Relaxed structures from a DFT study of the Pd adatom on Pd-terminated Fe2P-type Pd2Si(10-11)

They can include metastable forms and reference structures, such as a clean host or a free molecule. Learned potentials proposed many of the starting structures, and made any amorphous part.

The clean face (19 Pd and 10 Si atoms), relaxed in r2SCAN with the first 12 atoms held:
29
Lattice="6.4714 0 0 3.2357 6.6082 0 0 0 24" pbc="T T F"
Si 6.471 4.482 6.5
Pd 4.092 4.156 6.704
Pd 1.962 0.1 7.174
Pd 1.523 2.898 7.49
Pd 8.434 5.696 7.806
Pd 4.092 1.64 8.276
Si 6.471 1.314 8.48
Si 3.236 3.826 8.975
Pd 5.783 3.826 8.975
Si 6.471 6.338 9.469
Pd 4.092 6.011 9.673
Pd 1.962 1.955 10.143
Pd 8.005 4.763 10.425
Pd 5.175 0.944 10.804
Si 6.46 3.144 11.345
Pd 4.081 3.513 11.325
Pd 5.808 5.745 11.943
Si 3.224 5.72 11.96
Si 3.261 1.57 12.507
Pd 0.852 1.284 12.615
Pd 8.299 3.922 13.038
Pd 4.822 0.054 13.57
Pd 5.281 2.81 13.841
Si 6.4 5.037 14.324
Pd 4.018 5.294 14.28
Pd 2.504 0.837 14.87
Si 3.218 3.108 14.936
Si 6.596 1.006 14.971
Pd 7.429 3.179 15.501

A slab (57 Pd and 30 Si atoms), relaxed in r2SCAN with the first 36 atoms held:
87
Lattice="9.7071 6.6082 0 -9.7071 6.6082 0 0 0 24" pbc="T T F"
Si -6.471 4.482 6.5
Si 0 4.482 6.5
Si 6.471 4.482 6.5
Pd -2.379 4.156 6.704
Pd 4.092 4.156 6.704
Pd 0.856 10.764 6.704
Pd -7.745 6.708 7.174
Pd -1.273 6.708 7.174
Pd 5.198 6.708 7.174
Pd 1.523 2.898 7.49
Pd -1.713 9.506 7.49
Pd 4.759 9.506 7.49
Pd -4.509 5.696 7.806
Pd 1.962 5.696 7.806
Pd -1.273 12.304 7.806
Pd -2.379 1.64 8.276
Pd -5.615 8.248 8.276
Pd 0.856 8.248 8.276
Si 0 1.314 8.48
Si -3.236 7.922 8.48
Si 3.236 7.922 8.48
Si -3.236 3.826 8.975
Pd -0.689 3.826 8.975
Si 3.236 3.826 8.975
Pd -3.925 10.434 8.975
Si 0 10.434 8.975
Pd 2.547 10.434 8.975
Si -6.471 6.338 9.469
Si 0 6.338 9.469
Si 6.471 6.338 9.469
Pd -2.379 6.011 9.673
Pd 4.092 6.011 9.673
Pd 0.856 12.619 9.673
Pd 1.962 1.955 10.143
Pd -1.273 8.563 10.143
Pd 5.198 8.563 10.143
Pd -4.937 4.765 10.425
Pd 1.534 4.765 10.425
Pd -1.702 11.373 10.425
Pd -1.292 0.951 10.803
Pd -4.528 7.559 10.803
Pd 1.943 7.559 10.803
Si -0.012 3.15 11.348
Pd -2.391 3.518 11.328
Pd 4.08 3.518 11.328
Si -3.248 9.758 11.348
Si 3.223 9.758 11.348
Pd 0.844 10.126 11.328
Pd -7.132 5.753 11.941
Pd -0.661 5.753 11.941
Pd 5.81 5.753 11.941
Si -3.246 5.726 11.961
Si 3.225 5.727 11.961
Si -0.01 12.335 11.961
Si -6.444 8.182 12.508
Si 0.027 8.182 12.508
Si 6.499 8.182 12.508
Pd 0.855 1.29 12.618
Pd -2.381 7.899 12.618
Pd 4.091 7.899 12.618
Pd -4.646 3.932 13.04
Pd 1.825 3.932 13.04
Pd -1.411 10.54 13.04
Pd -4.882 6.669 13.57
Pd 1.589 6.669 13.57
Pd 8.061 6.669 13.57
Pd -1.188 2.816 13.842
Pd -4.424 9.425 13.842
Pd 2.048 9.425 13.842
Si -6.54 5.045 14.328
Si -0.069 5.045 14.328
Si 6.402 5.045 14.328
Pd -2.449 5.3 14.28
Pd 4.022 5.3 14.28
Pd 0.786 11.909 14.28
Si -3.253 3.117 14.933
Si 3.219 3.117 14.933
Pd -7.199 7.451 14.875
Pd -0.728 7.451 14.875
Pd 5.743 7.451 14.875
Si -0.017 9.725 14.933
Si 0.128 1.011 14.975
Si -3.108 7.619 14.975
Si 3.363 7.619 14.975
Pd 0.96 3.185 15.503
Pd -2.276 9.793 15.503
Pd 4.196 9.793 15.503

A slab (58 Pd and 30 Si atoms), relaxed in r2SCAN with the first 36 atoms held:
88
Lattice="9.7071 6.6082 0 -9.7071 6.6082 0 0 0 24" pbc="T T F"
Si -6.471 4.482 6.5
Si 0 4.482 6.5
Si 6.471 4.482 6.5
Pd -2.379 4.156 6.704
Pd 4.092 4.156 6.704
Pd 0.856 10.764 6.704
Pd -7.745 6.708 7.174
Pd -1.273 6.708 7.174
Pd 5.198 6.708 7.174
Pd 1.523 2.898 7.49
Pd -1.713 9.506 7.49
Pd 4.759 9.506 7.49
Pd -4.509 5.696 7.806
Pd 1.962 5.696 7.806
Pd -1.273 12.304 7.806
Pd -2.379 1.64 8.276
Pd -5.615 8.248 8.276
Pd 0.856 8.248 8.276
Si 0 1.314 8.48
Si -3.236 7.922 8.48
Si 3.236 7.922 8.48
Si -3.236 3.826 8.975
Pd -0.689 3.826 8.975
Si 3.236 3.826 8.975
Pd -3.925 10.434 8.975
Si 0 10.434 8.975
Pd 2.547 10.434 8.975
Si -6.471 6.338 9.469
Si 0 6.338 9.469
Si 6.471 6.338 9.469
Pd -2.379 6.011 9.673
Pd 4.092 6.011 9.673
Pd 0.856 12.619 9.673
Pd 1.962 1.955 10.143
Pd -1.273 8.563 10.143
Pd 5.198 8.563 10.143
Pd -4.949 4.765 10.427
Pd 1.537 4.762 10.423
Pd -1.694 11.38 10.434
Pd -4.489 7.586 10.743
Pd -1.299 0.953 10.826
Pd 1.946 7.555 10.799
Si -0.023 3.16 11.339
Pd 4.097 3.517 11.306
Pd 0.845 10.117 11.299
Pd -2.392 3.521 11.373
Si -3.226 9.76 11.364
Si 3.221 9.759 11.36
Si -3.274 5.737 11.921
Pd 5.822 5.737 11.947
Pd -0.651 5.753 11.91
Pd -7.17 5.745 11.956
Si 3.246 5.72 11.957
Si 0.014 12.328 11.983
Si -6.513 8.203 12.434
Si 0.031 8.191 12.521
Si 6.523 8.162 12.513
Pd -2.379 7.897 12.636
Pd 4.102 7.874 12.591
Pd 0.798 1.335 12.663
Pd 1.885 3.922 13.021
Pd -1.351 10.505 13.044
Pd -4.711 3.917 13.071
Pd -4.936 6.737 13.399
Pd 1.58 6.641 13.56
Pd 8.07 6.598 13.587
Pd 2.074 9.424 13.776
Pd -4.397 9.453 13.836
Pd -1.477 2.703 14.095
Pd -2.393 5.319 14.138
Si -0.076 4.952 14.225
Si 6.427 5.031 14.331
Pd 4.069 5.33 14.302
Pd 0.826 11.893 14.326
Si -6.472 5.09 14.503
Pd 5.788 7.646 14.814
Si 3.24 3.113 14.914
Pd -0.727 7.445 14.871
Pd -7.195 7.451 14.88
Si 3.365 7.591 14.924
Si 0.09 0.978 15.009
Si -3.162 7.563 15.019
Si 0.03 9.692 14.951
Si -3.435 3.446 15.277
Pd 0.946 3.155 15.427
Pd -2.254 9.759 15.495
Pd 4.018 9.722 15.664
Pd -4.486 5.657 15.851

A slab (58 Pd and 30 Si atoms), relaxed in r2SCAN with the first 36 atoms held:
88
Lattice="9.7071 6.6082 0 -9.7071 6.6082 0 0 0 24" pbc="T T F"
Si -6.471 4.482 6.5
Si 0 4.482 6.5
Si 6.471 4.482 6.5
Pd -2.379 4.156 6.704
Pd 4.092 4.156 6.704
Pd 0.856 10.764 6.704
Pd -7.745 6.708 7.174
Pd -1.273 6.708 7.174
Pd 5.198 6.708 7.174
Pd 1.523 2.898 7.49
Pd -1.713 9.506 7.49
Pd 4.759 9.506 7.49
Pd -4.509 5.696 7.806
Pd 1.962 5.696 7.806
Pd -1.273 12.304 7.806
Pd -2.379 1.64 8.276
Pd -5.615 8.248 8.276
Pd 0.856 8.248 8.276
Si 0 1.314 8.48
Si -3.236 7.922 8.48
Si 3.236 7.922 8.48
Si -3.236 3.826 8.975
Pd -0.689 3.826 8.975
Si 3.236 3.826 8.975
Pd -3.925 10.434 8.975
Si 0 10.434 8.975
Pd 2.547 10.434 8.975
Si -6.471 6.338 9.469
Si 0 6.338 9.469
Si 6.471 6.338 9.469
Pd -2.379 6.011 9.673
Pd 4.092 6.011 9.673
Pd 0.856 12.619 9.673
Pd 1.962 1.955 10.143
Pd -1.273 8.563 10.143
Pd 5.198 8.563 10.143
Pd -4.942 4.765 10.425
Pd 1.532 4.768 10.423
Pd -1.698 11.375 10.441
Pd -1.278 0.964 10.794
Pd -4.526 7.567 10.798
Pd 1.96 7.566 10.803
Pd -2.401 3.528 11.337
Pd 4.075 3.519 11.335
Pd 0.848 10.131 11.273
Si -0.021 3.166 11.357
Si 3.235 9.745 11.352
Si -3.247 9.773 11.364
Pd 5.815 5.731 11.929
Pd -7.136 5.767 11.948
Pd -0.662 5.768 11.946
Si -3.263 5.736 11.959
Si 3.221 5.734 11.961
Si 0.008 12.335 11.964
Si -6.458 8.19 12.506
Si 0.021 8.21 12.495
Si 6.51 8.173 12.495
Pd 0.845 1.308 12.624
Pd -2.389 7.907 12.617
Pd 4.12 7.878 12.638
Pd 1.819 3.954 13.04
Pd -4.682 3.953 13.051
Pd -1.312 10.5 13.06
Pd -4.89 6.696 13.569
Pd 1.594 6.698 13.565
Pd 8.063 6.657 13.552
Pd 2.128 9.528 13.678
Pd -1.223 2.813 13.86
Pd -4.414 9.442 13.86
Si 6.435 5.032 14.308
Si -0.084 5.062 14.322
Pd -2.472 5.306 14.263
Pd 4.046 5.313 14.271
Pd 0.795 11.953 14.305
Si -6.533 5.098 14.375
Si -3.295 3.144 14.932
Si 3.213 3.155 14.934
Pd -0.759 7.438 14.852
Pd -7.201 7.494 14.883
Pd 5.777 7.463 14.897
Si 0.116 1.033 14.981
Si -3.12 7.638 14.974
Si 3.411 7.598 15.016
Si 0.087 9.754 15.02
Pd 0.947 3.213 15.498
Pd -2.228 9.799 15.504
Pd 4.159 9.803 15.53
Pd 1.509 8.275 16.126

A slab (58 Pd and 30 Si atoms), relaxed in r2SCAN with the first 36 atoms held:
88
Lattice="9.7071 6.6082 0 -9.7071 6.6082 0 0 0 24" pbc="T T F"
Si -6.471 4.482 6.5
Si 0 4.482 6.5
Si 6.471 4.482 6.5
Pd -2.379 4.156 6.704
Pd 4.092 4.156 6.704
Pd 0.856 10.764 6.704
Pd -7.745 6.708 7.174
Pd -1.273 6.708 7.174
Pd 5.198 6.708 7.174
Pd 1.523 2.898 7.49
Pd -1.713 9.506 7.49
Pd 4.759 9.506 7.49
Pd -4.509 5.696 7.806
Pd 1.962 5.696 7.806
Pd -1.273 12.304 7.806
Pd -2.379 1.64 8.276
Pd -5.615 8.248 8.276
Pd 0.856 8.248 8.276
Si 0 1.314 8.48
Si -3.236 7.922 8.48
Si 3.236 7.922 8.48
Si -3.236 3.826 8.975
Pd -0.689 3.826 8.975
Si 3.236 3.826 8.975
Pd -3.925 10.434 8.975
Si 0 10.434 8.975
Pd 2.547 10.434 8.975
Si -6.471 6.338 9.469
Si 0 6.338 9.469
Si 6.471 6.338 9.469
Pd -2.379 6.011 9.673
Pd 4.092 6.011 9.673
Pd 0.856 12.619 9.673
Pd 1.962 1.955 10.143
Pd -1.273 8.563 10.143
Pd 5.198 8.563 10.143
Pd -4.937 4.759 10.423
Pd 1.536 4.764 10.426
Pd -1.712 11.371 10.432
Pd -1.282 0.966 10.784
Pd -4.55 7.542 10.819
Pd 1.94 7.559 10.8
Pd -2.401 3.525 11.332
Pd 4.095 3.507 11.326
Pd 0.844 10.134 11.302
Si -0.014 3.158 11.36
Si -3.238 9.751 11.361
Si 3.214 9.769 11.352
Pd -0.661 5.742 11.938
Pd 5.799 5.765 11.936
Si -0.033 12.339 11.926
Pd -7.112 5.734 11.961
Si -3.266 5.723 11.975
Si 3.238 5.718 11.958
Si -6.445 8.175 12.524
Si 0.034 8.193 12.498
Si 6.478 8.198 12.49
Pd 0.857 1.295 12.622
Pd -2.382 7.878 12.609
Pd 4.072 7.914 12.61
Pd 1.856 3.907 13.029
Pd -4.674 3.956 13.061
Pd -1.378 10.496 13.056
Pd 8.038 6.687 13.533
Pd 1.59 6.627 13.553
Pd -4.891 6.684 13.618
Pd -4.373 9.441 13.846
Pd 1.948 9.37 13.826
Pd -1.204 2.837 13.85
Pd 0.746 11.982 14.159
Si 6.434 5.05 14.318
Si -0.06 5.051 14.316
Pd -2.426 5.342 14.293
Pd 4.038 5.277 14.281
Si -6.554 5.052 14.41
Pd 5.733 7.464 14.829
Pd -0.667 7.586 14.829
Si -3.278 3.146 14.928
Si 3.241 3.07 14.914
Pd -7.227 7.426 14.941
Si 0.101 1.042 14.964
Si 3.335 7.571 14.958
Si -3.064 7.656 14.969
Si 0.078 9.871 15.24
Pd 0.973 3.2 15.49
Pd 4.157 9.707 15.509
Pd -2.241 9.832 15.547
Pd 1.865 10.943 16.353

A slab (58 Pd and 30 Si atoms), relaxed in r2SCAN with the first 36 atoms held:
88
Lattice="9.7071 6.6082 0 -9.7071 6.6082 0 0 0 24" pbc="T T F"
Si -6.471 4.482 6.5
Si 0 4.482 6.5
Si 6.471 4.482 6.5
Pd -2.379 4.156 6.704
Pd 4.092 4.156 6.704
Pd 0.856 10.764 6.704
Pd -7.745 6.708 7.174
Pd -1.273 6.708 7.174
Pd 5.198 6.708 7.174
Pd 1.523 2.898 7.49
Pd -1.713 9.506 7.49
Pd 4.759 9.506 7.49
Pd -4.509 5.696 7.806
Pd 1.962 5.696 7.806
Pd -1.273 12.304 7.806
Pd -2.379 1.64 8.276
Pd -5.615 8.248 8.276
Pd 0.856 8.248 8.276
Si 0 1.314 8.48
Si -3.236 7.922 8.48
Si 3.236 7.922 8.48
Si -3.236 3.826 8.975
Pd -0.689 3.826 8.975
Si 3.236 3.826 8.975
Pd -3.925 10.434 8.975
Si 0 10.434 8.975
Pd 2.547 10.434 8.975
Si -6.471 6.338 9.469
Si 0 6.338 9.469
Si 6.471 6.338 9.469
Pd -2.379 6.011 9.673
Pd 4.092 6.011 9.673
Pd 0.856 12.619 9.673
Pd 1.962 1.955 10.143
Pd -1.273 8.563 10.143
Pd 5.198 8.563 10.143
Pd -4.947 4.768 10.432
Pd 1.535 4.76 10.429
Pd -1.695 11.385 10.457
Pd -1.281 0.966 10.832
Pd 1.939 7.541 10.805
Pd -4.506 7.579 10.764
Pd 0.838 10.124 11.202
Pd 4.09 3.511 11.328
Si 3.25 9.697 11.258
Si -0.03 3.17 11.355
Pd -2.405 3.537 11.379
Si -3.225 9.782 11.392
Pd 5.82 5.705 11.945
Si -3.276 5.756 11.932
Pd -0.649 5.793 11.925
Si 3.245 5.71 11.974
Pd -7.175 5.763 11.984
Si 0.034 12.319 12.005
Si 6.536 8.146 12.5
Si -6.505 8.201 12.465
Si 0.033 8.229 12.53
Pd 4.134 7.842 12.59
Pd 0.8 1.34 12.671
Pd -2.394 7.929 12.652
Pd 1.858 3.96 13.041
Pd -4.756 3.92 13.11
Pd -1.196 10.458 13.075
Pd -4.926 6.731 13.454
Pd 2.188 9.554 13.483
Pd 8.05 6.573 13.599
Pd 1.623 6.707 13.572
Pd -4.442 9.431 13.922
Pd -1.462 2.711 14.041
Pd -2.417 5.317 14.149
Si -0.077 5.008 14.243
Si 6.453 4.935 14.274
Pd 4.088 5.382 14.319
Pd 0.822 11.912 14.41
Si -6.506 5.084 14.501
Pd 5.746 7.74 14.821
Pd -0.703 7.429 14.857
Pd -7.197 7.503 14.876
Si 3.362 7.861 14.929
Si 0.075 0.999 15.011
Si 3.198 3.198 14.956
Si -3.153 7.548 15.035
Si 0.235 9.622 15.107
Si -3.516 3.395 15.187
Pd 0.909 3.186 15.447
Pd -2.16 9.725 15.458
Pd -4.586 5.409 15.826
Pd 2.496 9.886 16.044
